Relaxed structures: amorphous SiO2/HfO2 with an oxide layer of 50% Al and 50% Yb

Each slab has the added oxide between SiO2 below and HfO2 above. Learned potentials melted, quenched and relaxed it. DFT then relaxed only its middle, for up to 12 steps.

A slab (Al4Hf24O108Si24Yb4), relaxed in r2SCAN:
164
Lattice="10.5 0 0 0 10.5 0 0 0 29" pbc="T T F"
O 7.487 4.775 5.347
O 4.785 4.361 5.456
O 6.222 2.207 5.619
O 2.153 3.563 5.816
O 9.976 4.324 5.78
O 9.567 6.902 5.812
Si 6.265 3.812 5.905
O 1.538 8.068 6.032
O 0.274 1.742 6.106
Si 8.825 5.439 6.109
O 9.984 9.557 6.201
O 6.051 10.086 6.179
O 8.296 1.01 6.272
Si 3.409 4.463 6.339
Si 0.625 3.317 6.35
O 2.889 5.972 6.361
O 4.306 8.141 6.436
Si 10.488 8.053 6.55
Si 6.728 1.001 6.603
Si 9.77 0.587 6.693
Si 2.859 7.511 6.8
Si 5.507 8.925 7.182
O 6.395 3.799 7.525
O 8.242 5.737 7.596
O 6.797 7.999 7.62
O 0.604 3.731 7.904
O 3.838 4.085 7.873
O 6.477 1.127 8.23
O 0.049 7.833 8.201
O 9.853 0.628 8.3
Si 7.15 6.618 8.413
O 2.609 7.785 8.384
Si 5.287 4.387 8.535
O 4.895 9.647 8.5
O 5.663 5.964 8.601
Si 1.299 8.291 9.175
Si 5.87 0.138 9.383
O 1.328 9.89 9.405
Si 0.401 3.442 9.482
Si 0.196 0.53 9.673
O 9.291 3.572 9.752
O 0.943 1.964 9.869
O 7.561 7.127 9.87
O 5.269 3.745 9.991
O 6.908 9.662 10.328
O 5.227 1.125 10.453
O 1.15 4.472 10.495
O 1.271 7.627 10.64
Si 6.636 8.092 10.794
O 9.732 0.203 10.897
Si 5.612 2.595 11.076
O 5.114 7.88 11.116
O 7.245 2.71 11.24
Si 8.547 3.652 11.183
O 8.354 5.22 11.58
Si 1.698 4.915 11.953
O 3.22 5.31 11.989
Si 1.006 7.693 12.239
O 7.53 7.787 12.21
O 9.549 3.035 12.281
Yb 8.719 9.727 12.333
O 4.891 2.68 12.465
O 0.824 6.118 12.628
O 6.005 5.642 12.657
Si 7.568 6.125 12.661
Yb 4.263 6.907 12.733
O 10.233 8.5 12.683
O 2.37 8.322 13.004
O 1.495 3.659 13.076
Si 0.038 2.999 13.517
O 3.072 0.483 13.568
O 0.44 1.457 13.737
Yb 3.438 2.562 13.874
O 7.871 5.826 14.211
Si 2.575 9.599 14.159
Al 6.054 5.392 14.529
O 8.97 10.351 14.46
O 4.613 4.315 14.687
O 9.844 3.635 14.818
O 5.265 6.959 14.782
Si 10.495 0.379 14.861
O 1.095 9.722 14.872
O 3.587 8.979 15.225
O 6.569 9.374 15.531
Al 5.146 8.438 15.72
Al 7.79 0.015 15.825
O 7.34 1.758 15.991
O 3.672 2.364 16.081
Hf 8.388 3.544 16.131
O 6.652 4.541 16.088
O 10.234 1.163 16.219
Al 4.868 3.771 16.34
O 4.987 7.845 17.452
O 4.643 5.143 17.596
O 8.883 5.05 17.569
O 8.268 10.386 17.602
O 8.764 7.697 17.718
O 1.618 2.671 17.812
O 5.404 2.774 17.76
Yb 6.931 6.604 17.78
O 1.629 7.87 17.778
O 1.764 0.187 17.858
O 5.138 0.237 17.859
Hf 3.39 1.509 17.915
O 8.713 2.538 17.904
O 1.641 5.407 17.852
Hf 3.299 6.679 18.134
Hf 6.868 1.421 18.195
Hf 0.088 1.456 18.152
Hf 10.462 6.711 18.182
Hf 8.576 9.166 19.235
Hf 1.687 4.025 19.311
Hf 5.185 4.066 19.348
O 6.814 8.155 19.319
Hf 1.691 9.302 19.302
Hf 5.12 9.31 19.283
O 3.471 2.918 19.425
Hf 8.694 4.001 19.376
O 3.439 8.139 19.519
O 10.439 2.946 19.63
O 6.877 5.41 19.573
O 10.401 8.159 19.575
O 10.325 0.145 19.675
O 6.939 2.882 19.655
O 6.917 0.145 19.789
O 3.406 0.163 19.776
O 3.418 5.468 19.789
O 10.33 5.468 19.769
O 1.642 4.297 21.409
O 5.144 4.294 21.407
O 8.639 4.296 21.406
O 1.646 9.547 21.413
O 5.14 9.545 21.407
O 8.641 9.544 21.41
O 1.642 1.574 21.605
O 5.14 1.573 21.606
O 8.641 1.571 21.604
O 1.642 6.825 21.604
O 5.142 6.822 21.601
O 8.642 6.824 21.604
Hf 3.391 0.459 21.895
Hf 6.889 0.46 21.892
Hf 10.391 0.461 21.894
Hf 3.392 5.71 21.89
Hf 6.891 5.71 21.89
Hf 10.391 5.712 21.891
Hf 1.641 3.047 22.994
Hf 5.141 3.047 22.994
Hf 8.64 3.048 22.991
Hf 1.643 8.296 22.996
Hf 5.142 8.297 22.992
Hf 8.642 8.297 22.995
O 3.389 1.901 23.421
O 6.892 1.902 23.416
O 10.391 1.902 23.419
O 3.393 4.342 23.366
O 6.891 4.344 23.368
O 10.389 4.344 23.365
O 3.393 7.149 23.416
O 6.892 7.151 23.416
O 10.393 7.151 23.418
O 3.395 9.592 23.372
O 6.889 9.593 23.366
O 10.391 9.593 23.369

A slab (Al4Hf24O108Si24Yb4), relaxed in r2SCAN:
164
Lattice="10.5 0 0 0 10.5 0 0 0 29" pbc="T T F"
O 8.751 1.072 5.317
O 0.899 1.515 5.434
O 9.747 3.645 5.524
O 7.981 8.925 5.595
O 6.188 0.344 5.795
O 3.649 1.097 5.849
O 9.071 6.394 5.801
Si 9.928 2.061 5.905
Si 7.746 10.481 6.034
O 7.373 4.471 6.173
Si 8.949 4.845 6.306
Si 2.13 1.106 6.432
Si 8.864 7.868 6.476
Si 5.07 1.144 6.647
O 10.311 8.581 6.555
O 5.533 2.681 6.813
O 1.906 10.106 7.009
Si 6.373 3.944 7.324
O 9.815 1.931 7.534
O 8.029 0.079 7.64
O 2.064 2.247 7.566
O 5.334 5.141 7.665
Si 0.784 9.171 7.692
O 9.45 4.824 7.863
O 8.181 7.773 7.961
O 4.922 0.519 8.147
O 1.421 7.861 8.378
Si 9.256 0.728 8.473
O 7.304 3.575 8.617
O 10.433 10.126 8.704
O 3.167 4.187 8.814
Si 4.35 5.271 8.933
Si 2.384 2.801 9.029
O 3.718 6.763 9.013
Si 8.562 4.472 9.195
Si 8.015 7.452 9.519
Si 2.242 7.208 9.558
Si 4.684 0.782 9.725
O 7.957 5.874 9.75
O 8.698 1.354 9.824
O 3.547 1.926 9.794
O 1.116 2.834 9.981
O 5.157 4.932 10.325
O 1.516 5.942 10.267
O 6.71 8.064 10.311
O 9.272 8.152 10.307
O 6.157 1.089 10.358
O 9.348 3.864 10.439
O 4.112 10.02 10.565
O 2.141 8.348 10.691
Si 7.624 1.182 11.027
Si 0.123 3.187 11.226
Si 9.108 8.938 11.706
O 8.28 10.31 11.718
Si 4.889 5.237 11.886
Si 1.725 5.617 11.861
Si 6.441 7.949 11.925
O 3.31 5.431 12.107
O 10.293 1.982 12.186
O 0.812 4.355 12.163
Si 1.6 8.456 12.199
Si 4.149 9.993 12.211
O 7.531 2.141 12.304
O 5.776 6.54 12.314
O 0.082 9.108 12.364
O 5.481 9.066 12.522
O 8.013 8 12.595
O 1.328 6.939 12.75
O 4.373 0.94 12.78
O 2.79 9.304 12.875
O 5.396 4.233 13.057
Yb 5.786 2.075 13.716
Yb 9.084 1.338 13.811
Al 6.042 5.104 14.502
O 7.653 5.664 14.537
O 7.131 0.699 14.57
Yb 8.74 7.479 14.765
O 9.379 9.936 14.934
O 9.917 5.761 15.367
O 4.733 1.579 15.513
O 9.079 2.556 15.55
O 6.349 3.63 15.457
O 5.042 6.192 15.452
O 2.184 5.032 15.649
O 2.393 0.165 15.734
O 7.07 8.418 15.71
Al 7.729 10.104 15.771
Hf 8.515 4.405 16.006
Si 3.9 0.336 16.148
O 4.71 9.419 16.095
Al 3.728 5.289 16.245
Al 0.917 6.048 16.163
O 1.789 7.627 16.276
Yb 0.696 9.581 16.253
O 9.596 8.064 16.661
Hf 5.496 7.851 16.924
Hf 5.56 2.583 17.168
O 4.186 3.912 17.219
O 7.695 0.386 17.42
O 10.144 3.886 17.417
O 0.068 0.691 17.614
O 7.747 5.675 17.593
O 4.188 0.94 17.71
O 7.471 3.162 17.658
O 3.98 6.288 17.718
Hf 9.212 2.15 17.89
O 0.524 6.242 17.985
Hf 2.357 7.407 18.244
Hf 8.895 7.266 18.283
O 6.968 8.273 18.36
O 1.513 9.155 18.411
O 4.127 8.611 18.516
O 5.562 3.332 19.22
O 2.169 3.79 19.236
Hf 0.371 4.603 19.267
Hf 3.98 4.677 19.288
Hf 7.525 10.005 19.288
Hf 7.331 4.516 19.362
O 9.305 8.891 19.402
Hf 0.345 10.332 19.414
Hf 3.89 10.346 19.361
O 9.178 3.402 19.59
O 5.759 0.417 19.809
O 9.052 0.881 19.751
O 5.75 5.806 19.841
O 9.137 5.973 19.847
O 2.147 0.717 19.891
O 2.329 6.247 19.87
O 0.443 4.796 21.475
O 3.935 4.788 21.472
O 7.437 4.79 21.47
O 0.436 10.045 21.47
O 3.937 10.04 21.468
O 7.441 10.039 21.468
O 0.439 2.073 21.661
O 3.938 2.066 21.665
O 7.44 2.066 21.664
O 0.44 7.321 21.664
O 3.938 7.315 21.667
O 7.44 7.316 21.665
Hf 2.186 0.955 21.95
Hf 5.688 0.953 21.952
Hf 9.19 0.953 21.954
Hf 2.188 6.203 21.959
Hf 5.688 6.202 21.956
Hf 9.191 6.204 21.954
Hf 0.44 3.539 23.056
Hf 3.938 3.537 23.056
Hf 7.439 3.537 23.054
Hf 0.44 8.791 23.054
Hf 3.939 8.789 23.052
Hf 7.441 8.789 23.053
O 2.189 4.832 23.435
O 5.687 4.83 23.428
O 9.186 4.831 23.426
O 2.187 10.083 23.423
O 5.688 10.081 23.425
O 9.187 10.082 23.429
O 2.187 2.389 23.48
O 5.689 2.389 23.478
O 9.191 2.39 23.482
O 2.189 7.643 23.483
O 5.689 7.64 23.479
O 9.19 7.64 23.481

A slab (Al4Hf24O108Si24Yb4), relaxed in r2SCAN:
164
Lattice="10.5 0 0 0 10.5 0 0 0 29" pbc="T T F"
O 8.5 3.417 5.014
O 6.526 1.433 5.533
Si 7.221 2.867 5.934
O 3.839 0.305 6.102
O 5.876 3.805 6.147
Si 9.366 3.855 6.404
Si 5.399 0.698 6.499
O 0.466 3.497 6.624
O 9.153 5.465 6.556
O 6.089 9.77 6.767
O 1.533 9.385 6.954
O 3.312 3.668 7.247
Si 2.679 0.043 7.25
O 8.234 2.994 7.286
O 7.688 7.738 7.344
O 1.906 1.447 7.482
Si 1.785 3.06 7.549
Si 4.943 3.433 7.457
O 5.182 1.82 7.689
Si 8.811 6.591 7.677
O 10.291 7.312 7.869
Si 6.584 8.789 7.934
Si 1.046 8.331 8.132
O 5.672 4.279 8.637
O 2.461 7.602 8.576
O 5.242 8.067 8.557
O 3.459 9.999 8.596
O 8.081 5.749 8.874
O 1.367 3.552 9.045
O 7.314 9.8 8.983
Si 3.756 8.474 9.128
O 0.505 9.265 9.346
Si 6.923 4.808 9.548
O 7.66 3.615 10.308
Si 7.621 10.227 10.505
Si 1.165 3.844 10.623
O 6.034 5.558 10.678
O 3.945 8.519 10.748
O 0.052 5.021 10.807
O 8.067 1.212 10.852
Si 10.498 9.173 10.885
O 8.847 9.287 11.031
O 8.405 6.697 11.246
O 2.51 4.458 11.321
O 6.215 9.973 11.308
O 0.769 2.498 11.384
Si 7.49 2.576 11.542
O 0.26 7.66 11.484
Si 9.888 6.239 11.613
O 0.691 10.406 11.613
Si 5.084 8.934 11.82
O 6.011 2.37 12.118
Si 5.826 6.016 12.163
O 6.049 7.652 12.177
Si 1.321 1.266 12.326
O 2.923 1.299 12.436
O 4.296 5.936 12.552
Si 2.939 5.108 12.72
O 8.435 3.135 12.766
Yb 8.048 7.731 13.027
O 9.584 5.92 13.237
O 4.542 9.511 13.21
O 1.838 6.181 13.253
Yb 4.751 1.311 13.396
O 6.83 5.595 13.396
O 1.577 8.976 13.637
O 0.627 1.329 13.783
O 3.296 4.002 13.832
O 8.708 9.626 13.751
Hf 8.334 4.477 14.134
Si 1.835 7.524 14.17
O 6.543 8.768 14.734
Yb 0.141 10.088 14.674
O 6.811 0.908 14.806
O 3.32 7.509 14.908
Si 7.595 10.007 14.898
Al 4.684 8.983 14.974
O 5.123 2.727 15.194
Si 3.79 3.664 15.339
O 0.591 7.421 15.292
O 4.077 0.078 15.495
O 7.782 3.416 15.79
O 9.092 5.616 15.8
O 2.683 2.659 15.905
Al 6.542 2.152 16.146
O 4.318 5.011 16.141
Al 2.77 0.984 16.214
Si 0.089 6.144 16.166
O 8.606 10.042 16.198
O 1.284 5.074 16.263
O 1.25 0.095 16.432
Al 3.899 6.755 16.407
O 4.813 8.246 16.645
O 6.481 0.831 17.575
Yb 8.168 4.739 17.699
O 10.43 6.493 17.76
O 6.309 3.338 17.893
O 3.201 0.815 17.964
O 6.385 5.986 17.952
O 3.189 6.219 17.953
O 10.134 3.742 18.129
O 2.965 8.832 18.206
O 10.076 9.093 18.215
Hf 4.816 9.828 18.186
Hf 8.22 9.949 18.176
O 3.081 3.641 18.305
Hf 1.386 4.833 18.318
O 6.634 8.807 18.258
Hf 4.826 4.791 18.446
Hf 1.371 10.003 18.361
O 8.509 1.105 19.235
O 1.133 1.137 19.451
Hf 6.56 2.112 19.502
O 8.421 6.279 19.456
Hf 3.121 2.127 19.589
Hf 10.02 2.473 19.646
Hf 6.636 7.266 19.578
Hf 10.056 7.477 19.574
O 4.914 0.935 19.695
Hf 3.068 7.409 19.658
O 1.336 6.243 19.791
O 4.802 6.193 19.913
O 8.209 3.469 20.031
O 4.784 8.746 19.976
O 1.317 3.535 20.092
O 4.898 3.453 20.053
O 1.322 8.771 20.096
O 8.354 8.763 20.061
O 3.069 2.333 21.704
O 6.566 2.337 21.707
O 10.072 2.341 21.703
O 3.071 7.585 21.695
O 6.57 7.589 21.7
O 10.07 7.591 21.704
O 3.07 4.859 21.892
O 6.572 4.864 21.894
O 10.069 4.868 21.901
O 3.072 10.112 21.898
O 6.572 10.116 21.893
O 10.072 10.117 21.89
Hf 1.317 3.749 22.186
Hf 4.82 3.744 22.186
Hf 8.321 3.751 22.188
Hf 1.321 8.999 22.182
Hf 4.822 8.998 22.182
Hf 8.322 9 22.182
Hf 3.071 1.082 23.289
Hf 6.572 1.082 23.288
Hf 10.072 1.084 23.284
Hf 3.072 6.333 23.279
Hf 6.572 6.335 23.283
Hf 10.071 6.338 23.289
O 1.317 2.376 23.661
O 4.816 2.377 23.665
O 8.323 2.376 23.658
O 1.323 5.187 23.712
O 4.821 5.186 23.706
O 8.319 5.188 23.717
O 1.323 7.628 23.655
O 4.82 7.627 23.654
O 8.32 7.63 23.656
O 1.319 10.434 23.711
O 4.824 10.436 23.71
O 8.322 10.434 23.71

A slab (Al4Hf24O108Si24Yb4), relaxed in r2SCAN:
164
Lattice="10.5 0 0 0 10.5 0 0 0 29" pbc="T T F"
O 1.021 2.878 5.449
O 8.848 3.365 5.429
O 9.662 0.844 5.58
O 3.728 3.622 5.615
O 1.872 5.429 5.636
O 8.934 8.699 5.577
O 8.555 5.945 5.659
O 5.6 1.878 5.917
O 6.349 4.383 5.911
Si 10.038 2.383 5.969
Si 2.183 3.877 6.045
Si 7.954 4.515 6.175
O 3.03 7.819 6.263
Si 8.817 10.15 6.311
Si 5.149 3.364 6.363
Si 9.135 7.288 6.378
O 4.617 9.996 6.432
O 7.244 10.468 6.428
Si 1.817 6.752 6.591
O 0.26 7.228 6.556
Si 5.798 0.552 6.808
Si 4.233 8.568 7.098
O 5.679 7.827 7.293
O 10.024 2.492 7.597
O 2.139 3.711 7.665
O 8.223 7.359 7.737
O 8.171 4.303 7.791
O 9.385 9.998 7.813
O 4.959 3.397 7.991
O 2.187 6.271 8.103
O 5.723 0.973 8.39
O 3.075 0.886 8.457
Si 9.48 3.697 8.539
Si 6.803 7.678 8.462
O 0.044 4.913 8.642
O 3.749 8.803 8.612
O 1.15 9.013 8.61
Si 4.431 1.899 8.746
Si 1.66 4.864 8.698
Si 2.582 9.865 9.023
Si 10.202 9.527 9.094
O 6.472 6.3 9.342
O 6.63 8.652 9.755
O 10.425 0.48 9.94
O 9.303 2.968 9.974
O 9.643 8.456 10.178
O 4.381 2.045 10.322
O 2.117 4.818 10.251
O 2.523 10.003 10.63
Si 10.267 1.888 10.743
Si 6.445 7.218 10.677
O 1.194 2.623 11.06
Si 2.001 3.945 11.625
O 5.157 7.064 11.594
O 7.78 7.187 11.558
Si 8.975 8.297 11.687
Si 4.229 2.209 11.9
O 8.471 9.846 12.005
O 3.565 3.649 12.06
O 9.621 1.669 12.212
Si 2.893 10.201 12.159
O 4.461 9.772 12.385
O 3.027 1.263 12.657
O 5.548 1.777 12.66
Al 5.013 8.174 12.865
O 1.489 4.535 13.044
O 9.702 7.841 13.013
Si 9.02 0.454 13.065
O 1.833 9.454 13.086
Al 6.027 0.174 13.301
O 6.402 8.887 13.655
O 7.66 0.884 13.85
O 3.994 7.761 14.199
O 10.125 10.42 14.154
O 4.259 4.973 14.336
Al 2.42 4.502 14.537
Si 1.02 9.537 14.515
O 5.386 0.438 14.991
Yb 8.956 8.159 15.006
Si 3.906 6.404 15.06
Yb 3.442 1.319 15.198
O 0.492 8.262 15.265
Yb 6.388 4.861 15.406
O 2.092 10.285 15.522
Al 7.018 1.076 15.612
O 2.482 3.114 15.573
O 2.406 6.047 15.578
O 7.209 2.866 15.748
O 7.709 6.512 15.697
Yb 5.651 8.712 15.798
O 7.657 9.854 15.918
O 5.078 6.588 16.132
O 3.763 1.313 17.346
O 4.11 8.871 17.32
O 6.475 1.092 17.434
O 1.137 4.662 17.518
O 6.441 4.731 17.476
O 9.106 8.186 17.541
O 8.94 1.248 17.634
O 1.269 1.269 17.586
O 8.886 4.683 17.619
O 3.679 4.667 17.667
O 1.551 8.163 17.698
O 6.595 8.255 17.669
Hf 2.351 3.008 17.846
Hf 7.686 2.971 17.843
Hf 2.307 6.281 17.819
Hf 2.386 10.014 17.805
Hf 7.726 6.475 17.87
Hf 7.763 9.969 17.999
Hf 5.039 1.219 19.024
Hf 10.363 1.246 19.078
Hf 5.074 4.743 19.072
Hf 10.273 4.676 19.08
Hf 10.445 8.192 19.078
Hf 5.071 8.288 19.072
O 6.179 2.95 19.204
O 0.937 6.382 19.313
O 6.185 6.464 19.265
O 0.953 9.98 19.271
O 0.947 2.995 19.354
O 3.661 6.612 19.387
O 6.207 10.024 19.374
O 3.659 2.884 19.499
O 8.922 2.975 19.534
O 8.942 6.49 19.515
O 3.639 10.061 19.496
O 9.012 9.941 19.556
O 4.829 1.242 21.184
O 10.076 1.239 21.164
O 4.827 4.74 21.183
O 10.076 4.734 21.168
O 4.829 8.236 21.182
O 10.077 8.239 21.166
O 2.301 1.238 21.371
O 7.547 1.235 21.368
O 2.302 4.734 21.374
O 7.547 4.737 21.361
O 2.303 8.239 21.373
O 7.548 8.235 21.358
Hf 8.665 2.986 21.646
Hf 8.667 6.486 21.646
Hf 8.665 9.985 21.645
Hf 3.419 2.986 21.669
Hf 3.419 6.487 21.666
Hf 3.417 9.989 21.666
Hf 0.824 1.236 22.754
Hf 6.083 1.234 22.765
Hf 0.828 4.733 22.756
Hf 6.084 4.735 22.763
Hf 0.828 8.237 22.754
Hf 6.085 8.233 22.761
O 4.789 2.99 23.143
O 10.034 2.985 23.121
O 4.788 6.487 23.142
O 10.035 6.487 23.12
O 4.788 9.989 23.138
O 10.032 9.991 23.12
O 1.976 2.983 23.19
O 7.232 2.987 23.179
O 1.974 6.486 23.183
O 7.233 6.486 23.177
O 1.973 9.986 23.187
O 7.231 9.98 23.179

A slab (Al4Hf24O108Si24Yb4), relaxed in r2SCAN:
164
Lattice="10.5 0 0 0 10.5 0 0 0 29" pbc="T T F"
O 0.013 8.662 5.343
O 0.058 4.29 5.351
O 8.322 10.027 5.421
O 9.067 2.102 5.459
O 1.52 6.485 5.593
O 8.272 7.332 5.616
O 6.614 1.457 5.74
O 2.605 4.09 5.715
O 2.578 8.879 5.682
O 8.034 4.657 5.813
Si 9.26 3.594 6.019
Si 9.034 8.709 5.992
Si 8.101 0.973 6.095
Si 1.323 4.971 6.09
Si 1.286 8.006 6.071
O 4.821 10.1 6.106
O 4.25 2.17 6.199
O 4.728 7.453 6.237
O 4.949 4.838 6.538
Si 3.943 8.838 6.532
Si 5.319 1.043 6.596
Si 3.852 3.66 6.628
Si 8.076 6.075 6.62
Si 5.199 6.271 7.242
O 6.773 6.34 7.503
O 9.481 3.463 7.636
O 9.126 8.83 7.616
O 8.233 0.871 7.718
O 1.112 4.947 7.718
O 9.29 6.03 7.701
O 1.049 8.034 7.683
O 3.565 8.89 8.111
O 5.707 0.946 8.186
O 3.523 3.583 8.188
Si 10.117 4.784 8.341
Si 10.39 8.672 8.619
O 4.507 6.543 8.69
Si 7.152 0.854 8.937
O 1.491 1.993 8.965
O 0.311 10.143 9.152
Si 2.958 2.665 9.399
Si 4.017 7.94 9.37
O 7.347 2.2 9.825
O 10.097 4.733 9.897
O 10.11 7.777 9.93
O 7.382 10.078 9.877
Si 0.659 0.984 9.958
O 3.755 1.321 9.966
O 5.298 8.592 10.088
O 9.808 1.669 10.534
O 2.901 7.783 10.554
O 3.056 3.654 10.711
O 7.616 7.587 10.703
Si 6.671 8.933 10.823
Si 8.386 2.194 11.056
Si 9.133 7.589 11.197
O 1.6 0.682 11.252
Si 3.227 0.734 11.415
Si 9.854 4.636 11.461
O 8.477 3.752 11.666
O 3.714 9.806 11.931
O 9.632 6.19 11.959
Si 3.116 8.291 12.133
Si 3.792 3.442 12.158
O 0.551 3.929 12.173
O 7.754 1.461 12.332
O 5.297 4.034 12.33
O 6.68 9.385 12.342
O 3.71 1.849 12.503
O 9.452 8.529 12.48
O 4.054 7.28 12.946
O 1.667 8.508 12.938
O 3.01 4.263 13.359
Al 0.233 7.461 13.371
Yb 6.993 3.222 13.562
Yb 8.094 10.266 13.555
Al 1.264 4.427 13.655
O 10.223 0.474 13.943
Yb 4.736 5.565 13.94
O 0.974 6.06 14.039
O 7.399 5.248 14.249
Hf 1.21 9.871 14.702
O 3.109 10.385 14.723
O 0.351 3.461 14.834
O 8.352 1.975 14.866
O 10.366 8.304 14.917
O 5.472 3.631 14.963
O 6.208 0.635 15.125
Al 10.116 1.859 15.188
Si 7.87 6.071 15.547
O 7.248 7.582 15.512
O 9.455 5.907 15.93
Hf 4.414 0.477 15.993
O 0.921 0.907 16.005
O 4.736 5.952 16.082
Al 7.409 1.346 16.218
Hf 0.198 7.431 16.733
Hf 0.248 4.219 16.753
O 1.365 9.033 16.831
Hf 5.556 4.002 16.868
Hf 5.736 7.471 16.931
O 5.037 9.306 16.876
O 4.451 2.267 16.998
O 9.823 2.446 17.026
O 1.961 3.287 17.012
O 7.142 5.561 17.011
O 8.117 0.038 17.118
O 1.474 5.974 17.21
O 7.046 2.703 17.256
Hf 1.052 0.27 17.849
O 3.198 0.315 17.867
O 9.413 7.744 18.219
O 9.516 4.67 18.317
Hf 3.032 2.724 18.428
O 4.304 4.391 18.467
O 4.231 7.522 18.497
O 6.955 7.785 18.505
Hf 8.191 9.485 18.746
Yb 8.55 2.785 18.768
Hf 2.878 5.997 18.772
Hf 8.213 6.067 18.932
Hf 4.324 9.512 18.989
O 10.041 10.342 19.049
O 6.025 0.056 19.131
O 1.64 1.526 19.331
O 1.988 4.299 19.508
O 7.01 4.461 19.53
O 1.691 7.209 19.686
O 7.655 1.769 20.417
O 10.121 2.439 20.546
O 2.843 9.952 20.505
O 9.928 5.63 20.693
O 7.718 6.647 20.768
O 7.89 9.477 20.824
O 4.301 5.861 20.884
O 5.205 9.235 20.965
Hf 0.809 4.03 21.13
Hf 6.235 0.581 21.233
Hf 1.094 0.684 21.165
Hf 5.793 4.342 21.151
O 5.098 2.42 21.305
Hf 0.701 7.291 21.387
O 0.242 9.26 21.502
O 2.121 2.58 21.657
Hf 6.372 7.764 21.913
Hf 8.792 2.266 22.075
O 1.737 5.486 22.136
O 7.426 3.761 22.197
Hf 8.581 5.574 22.293
Hf 3.58 9.4 22.368
Hf 8.965 9.544 22.534
O 6.303 5.837 22.599
O 2.284 7.814 22.594
O 7.615 0.722 22.741
O 10.113 0.816 22.686
Hf 3.707 2.171 22.738
O 9.889 3.954 22.718
Hf 3.591 6.074 22.699
O 9.664 7.234 22.779
O 2.385 0.463 22.898
O 4.899 0.481 22.859
O 4.669 7.787 23.132
O 4.038 4.121 23.213
O 7.431 8.522 23.305

A slab (Al4Hf24O108Si24Yb4), relaxed in r2SCAN:
164
Lattice="10.5 0 0 0 10.5 0 0 0 29" pbc="T T F"
O 4.976 3.59 5.385
O 7.311 4.863 5.437
O 5.118 6.359 5.446
O 6.064 8.851 5.497
O 5.819 0.955 5.586
O 8.28 0.032 5.718
O 8.697 2.614 5.691
O 0.345 1.408 5.764
O 3.318 1.573 5.864
Si 5.746 4.946 5.902
Si 4.845 2.131 6.137
O 3.46 8.271 6.101
Si 6.719 10.214 6.122
Si 8.514 4.124 6.249
O 9.864 5.05 6.195
Si 5.002 7.804 6.175
Si 9.296 1.217 6.267
Si 1.825 1.175 6.441
O 1.703 10.051 6.447
O 1.164 7.209 6.652
Si 2.095 8.552 6.927
Si 0.31 5.913 7.226
O 5.679 4.941 7.534
O 5.481 2.404 7.647
O 1.847 2.175 7.729
O 7.958 3.794 7.746
O 5.318 7.782 7.775
O 6.62 9.999 7.759
O 9.252 0.925 7.897
O 1.253 4.799 7.959
Si 6.4 3.652 8.218
O 9.771 6.56 8.252
O 2.117 8.838 8.526
Si 1.799 3.466 8.708
Si 5.643 9.071 8.708
O 8.858 8.914 8.926
O 4.357 10.012 9.026
Si 9.18 0.079 9.278
O 3.288 3.64 9.412
Si 9.687 7.657 9.389
O 0.234 0 9.733
O 0.669 3.081 9.742
O 6.066 3.691 9.838
Si 3.074 9.265 9.777
O 6.291 8.631 10.079
O 8.302 0.646 10.478
Si 4.458 3.959 10.502
O 3.498 7.905 10.528
O 4.551 5.551 10.739
O 10.371 7.272 10.713
O 2.396 10.198 10.908
Si 0.846 0.093 11.242
Si 0.44 3.104 11.333
O 9.443 3.581 11.518
Si 4.063 6.836 11.616
Si 6.406 8.677 11.685
Yb 7.491 3.923 11.772
O 0.742 1.587 11.864
O 4.535 3.135 11.884
O 1.547 4.103 11.98
O 7.967 8.636 11.956
O 5.405 7.533 12.243
O 10.434 9.697 12.217
O 8.093 5.928 12.516
O 6.064 10.1 12.457
Yb 8.427 0.266 12.602
O 3.026 6.373 12.742
Yb 9.682 7.652 12.708
O 7.668 2.378 13.216
O 6.053 4.757 13.456
Hf 1.745 5.089 13.618
Si 7.228 5.789 13.9
Yb 4.785 3.237 13.972
O 0.346 6.418 14.071
Al 5.372 10.171 14.054
O 9.666 0.994 14.34
O 3.842 9.508 14.276
O 9.027 8.863 14.406
O 0.248 3.898 14.482
O 6.869 7.141 14.631
O 5.38 1.327 14.803
Hf 8.973 2.763 14.802
O 8.198 4.83 14.832
O 1.283 9.683 14.915
O 3.125 4.24 14.969
O 6.787 9.922 15.187
Al 10.132 10.011 15.155
Si 2.764 9.533 15.465
Al 7.76 8.295 15.604
Hf 9.972 5.463 15.708
Si 6.527 0.885 15.965
O 7.632 2.009 16.029
O 3.081 0.469 16.303
O 2.88 8.131 16.311
O 9.039 7.08 16.41
O 9.57 3.767 16.739
Al 2.655 4.485 16.691
O 1.255 5.632 16.726
O 9.651 9.899 16.828
O 4.654 2.652 17.175
Si 3.347 1.695 17.28
O 6.987 8.216 17.254
O 2.143 2.878 17.362
O 6.095 0.525 17.475
O 3.522 5.616 17.764
Hf 1.943 7.29 17.783
O 1.647 9.351 18.249
O 10.22 1.637 18.445
Hf 8.542 7.245 18.359
O 4.341 9.216 18.475
Hf 9.148 3.554 18.644
Hf 6.266 9.377 18.745
Hf 10.152 9.903 18.671
O 8.395 5.364 18.782
O 10.449 7.69 18.775
O 3.262 1.242 18.887
O 7.507 2.58 18.862
Hf 5.665 2.278 18.995
O 8.307 9.187 19.202
Hf 1.348 2.218 19.298
Hf 4.536 6.033 19.471
O 2.9 7.396 19.618
Hf 2.964 9.61 19.684
O 0.449 3.896 19.769
O 5.295 4.155 19.766
O 5.906 7.421 19.777
O 5.791 0.52 19.948
O 1.085 0.386 20.035
O 4.352 2.303 21.516
O 9.603 2.299 21.516
O 4.355 5.796 21.511
O 9.602 5.801 21.511
O 4.352 9.312 21.509
O 9.601 9.311 21.507
O 1.628 2.301 21.715
O 6.878 2.298 21.705
O 1.625 5.798 21.708
O 6.876 5.794 21.712
O 1.625 9.302 21.705
O 6.875 9.297 21.708
Hf 5.759 0.548 21.997
Hf 0.509 0.551 22
Hf 0.511 4.047 22.003
Hf 5.76 4.044 22.002
Hf 5.765 7.546 21.998
Hf 0.512 7.551 21.995
Hf 3.096 2.299 23.102
Hf 8.343 2.295 23.098
Hf 3.097 5.798 23.094
Hf 8.348 5.795 23.097
Hf 3.096 9.303 23.092
Hf 8.348 9.3 23.094
O 1.944 0.548 23.526
O 7.192 0.548 23.523
O 9.634 0.547 23.472
O 4.386 0.551 23.471
O 4.387 4.05 23.475
O 7.195 4.043 23.527
O 9.635 4.05 23.471
O 1.947 4.052 23.529
O 7.2 7.546 23.523
O 1.95 7.551 23.517
O 4.389 7.552 23.464
O 9.639 7.552 23.464
